Relaxed surfaces of As2O2S (P1)

Miller indices refer to the conventional cell with roughly a = 11.3 Å, b = 12.5 Å, c = 4.5 Å, alpha = 68.5°, beta = 90.9°, gamma = 102.9°. A slab's termination, or an adsorbate's site, needn't be the most stable one. Unless it was free, the lattice is the bulk crystal's, which may come from another functional.

A (010) slab (12 As, 12 O and 6 S atoms), relaxed in r2SCAN+rVV10 with the first 12 atoms held:
30
Lattice="4.4999 0 0 -0.1831 11.0988 0 0 0 22.909" pbc="T T F"
S 0.345 1.888 9.546
S 0.268 6.717 9.523
As 0.701 4.142 11.997
As 0.534 9.802 11.99
O 3.327 9.301 12.094
O 3.478 3.673 12.235
O 1.078 8.169 12.499
O 1.224 2.563 12.698
As 2.797 7.658 12.66
As 2.936 2.053 12.789
O 0.879 5.231 13.395
O 0.708 10.753 13.477
S 2.522 7.476 6.942
S 2.629 1.131 6.967
As 4.069 5.926 7.531
As 4.144 2.705 7.553
S 0.463 9.849 8.006
S 2.805 4.292 8.495
As 1.81 8.27 8.934
As 1.929 0.359 8.973
O 3.021 8.034 14.394
O 3.162 2.397 14.541
As 0.631 4.888 15.137
O 3.415 5.411 15.247
As 0.521 10.366 15.222
O 3.31 10.864 15.391
O 1.167 6.521 15.699
O 1.248 0.888 15.795
As 2.88 7.015 15.85
As 2.962 1.382 15.979
